Relaxed structures from a DFT study of one Cs atom on free-standing monolayer 1H-WS2 with one S vacancy in the upper face

They can include metastable forms and reference structures, such as a clean host or a free molecule. Learned potentials proposed many of the starting structures, and made any amorphous part.

A slab (CsS53W27, net moment 1 μB), relaxed in r2SCAN+rVV10:
81
Lattice="14.2655 8.2362 0 -14.2655 8.2362 0 0 0 17" pbc="T T F"
S -1.597 2.77 5.543
S 14.26 8.231 5.463
S 1.602 13.702 5.542
S -4.757 2.75 5.612
S 1.594 2.718 5.583
S 4.753 2.742 5.632
S -9.493 5.486 5.603
S -6.335 5.494 5.626
S -3.173 5.5 5.617
S 0.005 5.506 5.603
S 3.172 5.479 5.629
S 6.337 5.486 5.636
S 9.513 5.491 5.62
S -7.933 8.242 5.629
S -4.758 8.241 5.637
S -1.587 8.242 5.626
S 1.592 8.236 5.626
S 4.76 8.229 5.637
S 7.926 8.236 5.622
S 11.097 8.244 5.568
S -11.113 8.255 5.583
S -6.345 10.978 5.636
S -3.168 10.98 5.622
S 0.004 10.975 5.612
S 3.178 10.972 5.617
S 6.346 10.974 5.626
S -1.577 13.722 5.567
W -1.508 0.945 7.052
W 1.485 0.856 7.108
W -0.005 3.644 7.132
W 11.133 6.426 7.14
W 3.155 14.644 7.132
W 0.065 14.692 7.052
W 3.155 3.637 7.182
W -6.335 3.661 7.185
W -3.157 3.655 7.162
W 6.335 3.656 7.2
W -7.929 6.407 7.184
W -4.751 6.405 7.193
W -1.582 6.404 7.179
W 1.585 6.4 7.183
W 4.751 6.397 7.2
W 7.929 6.411 7.186
W -9.537 9.147 7.182
W -6.349 9.149 7.2
W 6.349 9.149 7.196
W -3.167 9.157 7.196
W 0.004 9.153 7.185
W 3.173 9.153 7.193
W 9.529 9.157 7.163
W -4.748 11.895 7.186
W -1.57 11.908 7.162
W 1.588 11.909 7.162
W 4.757 11.898 7.179
S -4.734 2.742 8.734
S -1.534 2.688 8.696
S 1.519 2.658 8.701
S -9.535 5.504 8.725
S -6.342 5.49 8.75
S -3.156 5.474 8.742
S 0 5.46 8.725
S 9.541 5.507 8.719
S -11.203 8.22 8.701
S -1.578 8.232 8.749
S 1.585 8.232 8.75
S 7.957 8.241 8.749
S 11.215 8.276 8.67
S -3.149 11.005 8.749
S 0.009 10.999 8.734
S 3.164 11 8.742
S 6.342 10.988 8.749
S -1.49 13.808 8.67
S 1.562 13.798 8.696
S 4.733 2.731 8.754
S 3.154 5.467 8.752
S 6.344 5.49 8.758
S -7.953 8.231 8.752
S -4.754 8.236 8.758
S 4.757 8.235 8.758
S -6.338 10.983 8.758
Cs -3.073 14.695 11.537

A slab (CsS53W27, net moment 1 μB), relaxed in r2SCAN+rVV10:
81
Lattice="14.2655 8.2362 0 -14.2655 8.2362 0 0 0 17" pbc="T T F"
S -0.016 0.015 5.862
S -1.605 2.798 5.943
S 1.599 13.718 5.944
S 1.589 2.745 5.982
S -4.763 2.772 6.014
S 4.751 2.766 6.036
S -9.495 5.505 6.004
S -6.339 5.519 6.029
S -3.179 5.525 6.02
S 0.001 5.529 6.007
S 3.171 5.5 6.033
S 6.337 5.508 6.041
S 9.508 5.512 6.018
S 4.758 8.248 6.04
S -11.111 8.273 5.979
S -7.935 8.267 6.033
S -4.762 8.267 6.04
S -1.59 8.266 6.029
S 1.589 8.257 6.03
S 7.925 8.256 6.025
S 11.085 8.264 5.961
S -6.346 11.005 6.041
S -3.17 11.007 6.027
S 0 10.996 6.016
S 3.175 10.991 6.021
S 6.344 10.996 6.027
S -1.582 13.742 5.965
W -1.528 0.964 7.445
W 0.058 14.709 7.45
W 1.484 0.872 7.494
W -0.012 3.667 7.533
W -11.113 6.426 7.531
W 11.126 6.448 7.539
W -6.339 3.684 7.587
W -3.165 3.679 7.565
W 3.153 3.658 7.586
W 6.334 3.679 7.605
W -7.932 6.43 7.586
W -4.756 6.431 7.595
W -1.587 6.428 7.582
W 1.582 6.421 7.588
W 4.751 6.418 7.604
W 7.934 6.43 7.592
W -9.54 9.17 7.585
W -6.351 9.176 7.604
W -3.17 9.183 7.598
W 0.002 9.175 7.589
W 3.171 9.172 7.596
W 6.347 9.169 7.597
W 9.528 9.178 7.566
W -4.749 11.927 7.593
W -1.571 11.934 7.568
W 1.585 11.926 7.567
W 4.754 11.918 7.581
S -1.545 2.709 9.095
S 1.513 2.676 9.098
S -4.74 2.763 9.137
S -9.537 5.524 9.126
S -3.163 5.499 9.145
S -0.005 5.482 9.128
S 9.551 5.538 9.133
S -11.207 8.238 9.1
S 7.955 8.263 9.149
S 11.205 8.283 9.077
S 0.004 11.02 9.139
S 3.163 11.018 9.146
S -1.507 13.837 9.077
S 1.559 13.816 9.096
S 4.732 2.754 9.157
S -6.346 5.514 9.152
S 3.152 5.488 9.156
S 6.347 5.513 9.163
S -7.955 8.255 9.155
S -4.757 8.262 9.161
S -1.582 8.257 9.152
S 1.583 8.253 9.154
S 4.758 8.255 9.161
S -6.337 11.01 9.163
S -3.152 11.029 9.151
S 6.34 11.007 9.151
Cs 14.217 8.234 11.138

A slab (CsS53W27, net moment 1 μB), relaxed in r2SCAN+rVV10:
81
Lattice="14.2655 8.2362 0 -14.2655 8.2362 0 0 0 17" pbc="T T F"
Cs 12.569 7.26 5.469
S 0.004 0.003 8.249
S -1.6 2.775 8.315
S 11.083 8.256 8.347
S -1.575 13.707 8.346
S 1.603 13.701 8.315
S 1.598 2.725 8.355
S 4.756 2.747 8.405
S -4.761 2.756 8.386
S -9.493 5.489 8.376
S -6.336 5.499 8.399
S -3.174 5.504 8.39
S 0.006 5.508 8.376
S 3.176 5.483 8.402
S 6.341 5.489 8.41
S 9.513 5.493 8.388
S -7.93 8.246 8.402
S -4.759 8.244 8.409
S -1.586 8.243 8.398
S 1.594 8.237 8.399
S 4.76 8.23 8.409
S 7.924 8.239 8.396
S -11.107 8.259 8.355
S -6.342 10.984 8.41
S -3.169 10.981 8.396
S 0.005 10.972 8.386
S 3.179 10.973 8.39
S 6.346 10.979 8.398
W -1.516 0.951 9.828
W 0.064 14.684 9.827
W 1.495 0.864 9.881
W -0.005 3.646 9.903
W -3.159 3.658 9.935
W 11.131 6.427 9.914
W 9.525 9.162 9.94
W -1.569 11.905 9.939
W 1.588 11.909 9.934
W 3.154 14.646 9.904
W 3.158 3.641 9.954
W -6.336 3.666 9.957
W 6.338 3.66 9.973
W -7.929 6.411 9.956
W -4.752 6.409 9.965
W -1.581 6.406 9.951
W 1.587 6.401 9.956
W 4.755 6.4 9.972
W 7.937 6.412 9.96
W -9.534 9.151 9.955
W -6.346 9.155 9.972
W -3.167 9.16 9.966
W 0.006 9.154 9.957
W 3.174 9.154 9.965
W 6.348 9.151 9.966
W -4.745 11.905 9.96
W 4.756 11.901 9.951
S 11.211 8.266 11.447
S -1.502 13.813 11.446
S -4.735 2.745 11.509
S -1.535 2.688 11.47
S 1.521 2.663 11.474
S 4.736 2.735 11.527
S -9.537 5.507 11.497
S -6.343 5.494 11.523
S -3.156 5.477 11.515
S 0.001 5.461 11.497
S 3.157 5.47 11.525
S 6.351 5.494 11.532
S 9.557 5.518 11.502
S -11.2 8.223 11.474
S -7.95 8.236 11.525
S -4.753 8.241 11.531
S -1.578 8.235 11.521
S 1.586 8.234 11.523
S 4.759 8.237 11.531
S 7.956 8.243 11.522
S -6.333 10.99 11.532
S -3.15 11.006 11.521
S 0.009 11 11.509
S 3.164 11.002 11.515
S 6.342 10.99 11.521
S 1.559 13.8 11.469

A slab (CsS53W27, net moment 1 μB), relaxed in r2SCAN+rVV10:
81
Lattice="14.2655 8.2362 0 -14.2655 8.2362 0 0 0 17" pbc="T T F"
Cs 12.605 9.149 5.464
S -1.603 2.777 8.324
S 11.074 8.221 8.343
S -1.579 13.705 8.337
S 1.595 13.685 8.322
S 0 16.445 8.254
S 1.592 2.706 8.358
S -6.342 5.487 8.4
S -3.18 5.495 8.392
S 0.004 5.497 8.38
S 3.172 5.469 8.405
S 6.338 5.473 8.414
S -11.112 8.242 8.358
S -7.936 8.232 8.405
S -4.763 8.233 8.412
S -1.589 8.232 8.401
S 1.59 8.224 8.402
S 4.756 8.215 8.412
S 7.92 8.22 8.398
S -9.513 10.967 8.408
S -6.347 10.969 8.414
S -3.173 10.97 8.398
S 0.001 10.961 8.388
S 3.174 10.958 8.393
S 6.34 10.963 8.399
S 9.5 10.976 8.384
S -4.757 13.71 8.393
S 4.766 13.71 8.379
W -1.528 0.933 9.821
W 0.055 14.667 9.835
W -3.168 3.649 9.937
W -0.006 3.634 9.909
W -12.773 9.076 9.884
W 9.523 9.145 9.938
W -1.573 11.899 9.938
W 1.585 11.894 9.939
W -3.136 14.641 9.916
W 3.149 14.63 9.908
W 3.153 3.626 9.956
W -7.935 6.396 9.958
W -4.758 6.397 9.967
W -1.586 6.394 9.954
W 1.584 6.389 9.96
W 4.751 6.385 9.975
W 7.934 6.395 9.964
W -9.54 9.136 9.958
W -6.352 9.141 9.976
W -3.171 9.148 9.969
W 0.002 9.142 9.96
W 3.171 9.14 9.968
W 6.345 9.136 9.968
W -7.932 11.881 9.976
W -4.751 11.89 9.965
W 4.752 11.885 9.953
W 7.925 11.887 9.956
S 11.208 8.249 11.445
S 1.518 2.644 11.475
S -1.544 2.672 11.466
S -0.003 5.449 11.501
S -6.347 5.478 11.524
S -3.163 5.465 11.518
S 3.153 5.455 11.528
S 6.346 5.479 11.535
S -11.204 8.205 11.48
S -7.956 8.221 11.529
S -4.757 8.228 11.534
S -1.582 8.223 11.524
S 1.582 8.221 11.526
S 4.757 8.222 11.534
S 7.954 8.229 11.522
S -9.536 10.956 11.53
S -6.338 10.975 11.536
S -3.152 10.994 11.522
S 0.002 10.988 11.51
S 3.161 10.986 11.519
S 6.339 10.975 11.522
S 9.525 10.965 11.508
S -4.713 13.737 11.507
S 4.725 13.727 11.501
S -1.507 13.797 11.454
S 1.555 13.783 11.475

A slab (CsS53W27, net moment 1 μB), relaxed in r2SCAN+rVV10:
81
Lattice="14.2655 8.2362 0 -14.2655 8.2362 0 0 0 17" pbc="T T F"
Cs -0.001 1.95 5.467
S -1.609 2.749 8.348
S 1.607 2.749 8.348
S -11.065 8.237 8.317
S 11.062 8.236 8.316
S -0.001 16.47 8.251
S -6.336 5.49 8.4
S -3.173 5.493 8.397
S -0.001 5.49 8.389
S 3.171 5.493 8.398
S 6.333 5.49 8.4
S -7.914 8.235 8.392
S -4.748 8.238 8.411
S -1.584 8.239 8.412
S 1.582 8.239 8.412
S 4.746 8.237 8.411
S 7.911 8.235 8.392
S -9.5 10.984 8.388
S -6.336 10.976 8.401
S -3.161 10.984 8.404
S -0.001 10.982 8.407
S 3.159 10.983 8.404
S 6.334 10.976 8.401
S 9.498 10.984 8.387
S -4.767 13.716 8.378
S -1.561 13.729 8.357
S 1.559 13.728 8.357
S 4.765 13.716 8.378
W -12.686 9.077 9.83
W 12.683 9.077 9.829
W -3.173 3.645 9.941
W -0.001 3.622 9.915
W 3.171 3.645 9.941
W -11.108 6.42 9.905
W 11.106 6.421 9.905
W -9.52 9.145 9.936
W 9.518 9.145 9.936
W 0 14.748 9.883
W -7.929 6.405 9.952
W -4.752 6.401 9.968
W -1.585 6.396 9.962
W 1.582 6.396 9.962
W 4.749 6.401 9.968
W 7.927 6.405 9.953
W -6.341 9.149 9.967
W 6.339 9.149 9.967
W -3.166 9.157 9.974
W -0.001 9.156 9.974
W 3.164 9.157 9.974
W -7.925 11.893 9.959
W -4.75 11.9 9.958
W -1.575 11.92 9.957
W 1.573 11.919 9.956
W 4.748 11.9 9.958
W 7.923 11.893 9.959
S -1.554 2.634 11.448
S 1.551 2.633 11.448
S -0.001 5.44 11.504
S -9.538 5.508 11.499
S -6.347 5.488 11.523
S -3.161 5.463 11.523
S 3.159 5.463 11.523
S 6.345 5.488 11.523
S 9.536 5.508 11.499
S -11.172 8.225 11.471
S -7.946 8.234 11.517
S -4.754 8.234 11.533
S -1.583 8.228 11.533
S 1.581 8.228 11.533
S 4.752 8.234 11.533
S 7.944 8.234 11.517
S 11.169 8.225 11.471
S -9.522 10.967 11.511
S -6.338 10.984 11.525
S -3.159 11.006 11.528
S -0.001 11.006 11.529
S 3.157 11.006 11.527
S 6.336 10.984 11.525
S 9.52 10.967 11.51
S -1.546 13.827 11.476
S 1.544 13.827 11.476

A slab (CsS53W27, net moment 1 μB), relaxed in r2SCAN+rVV10:
81
Lattice="14.2655 8.2362 0 -14.2655 8.2362 0 0 0 17" pbc="T T F"
Cs -0.031 14.56 5.468
S -1.605 2.762 8.319
S 11.093 8.242 8.335
S 14.254 8.237 8.251
S -1.6 13.703 8.338
S 1.615 13.683 8.32
S 1.593 2.718 8.354
S -9.493 5.48 8.378
S -6.337 5.489 8.4
S -3.178 5.494 8.39
S 0.001 5.498 8.374
S 3.172 5.472 8.401
S 6.337 5.479 8.41
S -7.933 8.237 8.401
S -4.763 8.235 8.408
S -1.591 8.233 8.395
S 1.592 8.225 8.396
S 4.76 8.219 8.408
S 7.926 8.228 8.395
S -11.116 8.25 8.355
S -9.513 10.974 8.404
S -6.346 10.976 8.41
S -3.176 10.973 8.394
S 0.001 10.964 8.379
S 3.181 10.959 8.389
S 6.346 10.969 8.398
S 9.505 10.98 8.385
S -4.76 13.722 8.389
W -1.52 0.939 9.833
W 0.052 14.668 9.815
W 1.483 0.866 9.881
W -3.161 3.649 9.936
W -0.01 3.638 9.904
W -1.585 6.397 9.949
W 11.123 6.424 9.912
W 9.53 9.149 9.935
W -1.574 11.898 9.934
W 1.586 11.892 9.932
W 3.154 14.639 9.906
W 3.153 3.632 9.955
W -7.93 6.402 9.957
W -4.754 6.401 9.965
W 1.583 6.391 9.954
W 4.751 6.39 9.972
W 7.933 6.402 9.961
W -9.538 9.143 9.952
W -6.35 9.146 9.972
W 0.002 9.144 9.951
W 3.173 9.142 9.963
W 6.348 9.141 9.966
W -3.17 9.151 9.964
W -7.932 11.887 9.973
W -4.75 11.898 9.96
W 4.755 11.891 9.951
W 7.929 11.891 9.957
S -1.507 13.805 11.441
S -1.539 2.681 11.472
S 1.514 2.658 11.477
S -6.344 5.484 11.523
S -3.159 5.469 11.515
S -0.004 5.454 11.497
S 3.153 5.461 11.524
S 6.346 5.484 11.532
S -11.207 8.218 11.471
S -7.955 8.228 11.525
S -4.755 8.233 11.53
S -1.58 8.227 11.518
S 1.582 8.224 11.519
S 4.758 8.227 11.53
S 7.957 8.234 11.519
S 11.208 8.256 11.451
S -9.534 10.961 11.526
S -6.337 10.981 11.531
S -3.152 10.998 11.518
S 0.004 10.99 11.503
S 3.162 10.989 11.514
S 6.341 10.979 11.521
S 9.529 10.968 11.508
S -4.715 13.746 11.504
S 4.727 13.734 11.498
S 1.552 13.787 11.461
